Relaxed structures: Pm-3m TiRe(110) on Fm-3m SrO(100)

6 cells of TiRe(110) on 6 of SrO(100), with [1-12] along [011]; the film is strained by +1.8% and −4.0% in the plane and +1.5% along its normal. The learned potential PET-MAD placed the film on the substrate, for up to three pairs of terminations. DFT then relaxed up to 6 Å on each side of the interface, with the rest of the substrate held and the rest of the film rigid, and the same atoms of each slab alone.

The interface (42 O, 36 Re, 42 Sr and 36 Ti atoms), relaxed in r2SCAN+rVV10:
156
Lattice="7.2816 0 0 0 10.9224 0 0 0 43.2" pbc="T T F"
Sr 0 0 6.872
Sr 3.64 0 6.872
O 1.819 1.816 6.943
O 5.46 1.816 6.943
Sr 0 3.641 6.872
Sr 3.64 3.641 6.872
O 1.819 5.457 6.943
O 5.46 5.457 6.943
Sr 0 7.282 6.872
Sr 3.64 7.282 6.872
O 1.819 9.098 6.943
O 5.46 9.098 6.943
O 3.639 0.001 9.423
O 7.28 0.001 9.423
Sr 1.821 1.822 9.422
Sr 5.462 1.822 9.422
O 3.639 3.642 9.423
O 7.28 3.642 9.423
Sr 1.821 5.463 9.422
Sr 5.462 5.463 9.422
O 3.639 7.283 9.423
O 7.28 7.283 9.423
Sr 1.821 9.104 9.422
Sr 5.462 9.104 9.422
Sr 0 0 12.004
Sr 3.641 0 12.004
O 1.82 1.82 12.004
O 5.461 1.82 12.004
Sr 0 3.641 12.004
Sr 3.641 3.641 12.004
O 1.82 5.461 12.004
O 5.461 5.461 12.004
Sr 0 7.282 12.004
Sr 3.641 7.282 12.004
O 1.82 9.102 12.004
O 5.461 9.102 12.004
O 0 0 14.578
O 3.641 0 14.578
Sr 1.82 1.82 14.578
Sr 5.461 1.82 14.578
O 0 3.641 14.578
O 3.641 3.641 14.578
Sr 1.82 5.461 14.578
Sr 5.461 5.461 14.578
O 0 7.282 14.578
O 3.641 7.282 14.578
Sr 1.82 9.102 14.578
Sr 5.461 9.102 14.578
Sr 0 0 17.152
Sr 3.641 0 17.152
O 1.82 1.82 17.152
O 5.461 1.82 17.152
Sr 0 3.641 17.152
Sr 3.641 3.641 17.152
O 1.82 5.461 17.152
O 5.461 5.461 17.152
Sr 0 7.282 17.152
Sr 3.641 7.282 17.152
O 1.82 9.102 17.152
O 5.461 9.102 17.152
Sr 1.83 1.824 19.718
Sr 5.485 1.837 19.677
O 0.045 3.591 19.674
O 3.612 3.605 19.693
Sr 1.802 5.44 19.686
Sr 5.478 5.445 19.684
O 3.646 7.331 19.729
O 7.263 7.356 19.737
Sr 5.455 9.086 19.725
O 3.616 10.886 19.739
Sr 1.809 9.092 19.762
O 0.031 10.879 19.818
O 5.496 1.817 22.013
O 1.772 5.419 22.042
O 5.483 5.461 22.046
Sr 3.746 0.073 22.291
Sr 3.737 3.693 22.33
Sr 3.58 7.081 22.297
Sr 7.273 3.666 22.365
Sr 7.231 7.162 22.415
Sr 7.199 0.084 22.468
O 1.858 9.194 22.645
O 5.245 9.016 22.744
O 1.969 1.731 22.762
Ti 2.191 1.72 24.737
Ti 4.935 8.928 24.693
Re 1.957 9.256 24.653
Re 4.891 0.753 25.363
Re 7.144 2.465 25.433
Re 2.351 4.238 25.398
Re 4.858 6.155 25.372
Re 7.268 7.978 25.444
Ti 4.766 3.429 25.524
Ti 7.22 5.194 25.525
Ti 2.455 6.851 25.457
Ti 7.218 10.714 25.568
Ti 3.541 10.624 27.369
Re 3.521 2.411 27.522
Re 3.591 7.932 27.474
Re 5.963 9.727 27.509
Re 1.147 0.66 27.563
Ti 5.952 1.528 27.634
Ti 1.138 3.345 27.596
Re 5.978 4.279 27.615
Ti 3.564 5.184 27.633
Re 1.15 6.099 27.602
Ti 5.983 7.032 27.581
Ti 1.18 8.831 27.601
Re 4.753 0.61 29.742
Ti 4.761 8.832 29.732
Re 2.362 9.739 29.73
Ti 2.354 1.516 29.753
Re 7.204 2.438 29.786
Ti 4.765 3.354 29.798
Re 2.338 4.257 29.785
Ti 7.198 5.184 29.797
Re 4.768 6.107 29.776
Ti 2.346 7.017 29.781
Re 7.194 7.927 29.765
Ti 7.2 10.632 29.789
Re 1.129 0.623 31.971
Ti 5.983 1.534 31.98
Re 3.557 2.443 31.971
Ti 1.129 3.354 31.98
Re 5.984 4.264 31.971
Ti 3.556 5.175 31.98
Re 1.129 6.084 31.971
Ti 5.983 6.995 31.98
Re 3.557 7.904 31.971
Ti 1.129 8.815 31.98
Re 5.984 9.725 31.971
Ti 3.556 10.636 31.98
Ti 2.345 1.536 34.149
Ti 4.772 3.356 34.149
Ti 7.199 5.176 34.149
Ti 2.345 6.997 34.149
Ti 4.772 8.817 34.149
Ti 7.199 10.638 34.149
Re 4.771 0.624 34.213
Re 7.198 2.445 34.213
Re 2.344 4.265 34.213
Re 4.771 6.086 34.213
Re 7.198 7.906 34.213
Re 2.344 9.726 34.213
Re 1.132 0.622 36.298
Re 3.559 2.442 36.298
Re 5.987 4.262 36.298
Re 1.132 6.083 36.298
Re 3.559 7.903 36.298
Re 5.987 9.724 36.298
Ti 5.989 1.534 36.377
Ti 1.134 3.355 36.377
Ti 3.561 5.175 36.377
Ti 5.989 6.996 36.377
Ti 1.134 8.816 36.377
Ti 3.561 10.636 36.377

The strained slab of Pm-3m TiRe(110) alone (36 Re and 36 Ti atoms), relaxed in r2SCAN+rVV10:
72
Lattice="7.2816 0 0 0 10.9224 0 0 0 25.6" pbc="T T F"
Re 4.767 0.597 7.309
Ti 2.342 1.509 7.335
Re 7.195 2.417 7.316
Ti 4.768 3.326 7.335
Re 2.343 4.238 7.309
Ti 7.194 5.15 7.332
Re 4.763 6.056 7.309
Ti 2.34 6.972 7.335
Re 7.195 7.878 7.316
Ti 4.77 8.785 7.335
Re 2.346 9.7 7.308
Ti 7.197 10.607 7.332
Re 1.128 0.595 9.482
Ti 5.983 1.507 9.511
Re 3.554 2.417 9.483
Ti 1.125 3.326 9.511
Re 5.98 4.239 9.483
Ti 3.554 5.147 9.507
Re 1.127 6.056 9.483
Ti 5.983 6.968 9.511
Re 3.554 7.878 9.483
Ti 1.125 8.787 9.511
Re 5.981 9.7 9.482
Ti 3.555 10.608 9.507
Re 4.767 0.596 11.706
Ti 2.34 1.506 11.707
Re 7.194 2.416 11.709
Ti 4.767 3.327 11.707
Re 2.34 4.237 11.706
Ti 7.194 5.147 11.707
Re 4.767 6.057 11.706
Ti 2.34 6.967 11.708
Re 7.194 7.878 11.709
Ti 4.767 8.788 11.707
Re 2.34 9.698 11.706
Ti 7.194 10.608 11.707
Re 1.127 0.596 13.908
Ti 5.981 1.507 13.918
Re 3.554 2.416 13.908
Ti 1.126 3.327 13.918
Re 5.981 4.236 13.908
Ti 3.553 5.147 13.918
Re 1.127 6.057 13.908
Ti 5.981 6.968 13.918
Re 3.554 7.877 13.908
Ti 1.126 8.788 13.918
Re 5.981 9.697 13.908
Ti 3.553 10.608 13.918
Ti 2.343 1.508 16.087
Ti 4.77 3.329 16.087
Ti 7.197 5.149 16.087
Ti 2.343 6.97 16.087
Ti 4.77 8.79 16.087
Ti 7.197 10.611 16.087
Re 4.769 0.597 16.15
Re 7.196 2.418 16.15
Re 2.341 4.238 16.15
Re 4.769 6.058 16.15
Re 7.196 7.879 16.15
Re 2.341 9.699 16.15
Re 1.13 0.595 18.235
Re 3.557 2.415 18.235
Re 5.984 4.235 18.235
Re 1.13 6.056 18.235
Re 3.557 7.876 18.235
Re 5.984 9.696 18.235
Ti 5.986 1.507 18.314
Ti 1.132 3.328 18.314
Ti 3.559 5.148 18.314
Ti 5.986 6.968 18.314
Ti 1.132 8.789 18.314
Ti 3.559 10.609 18.314
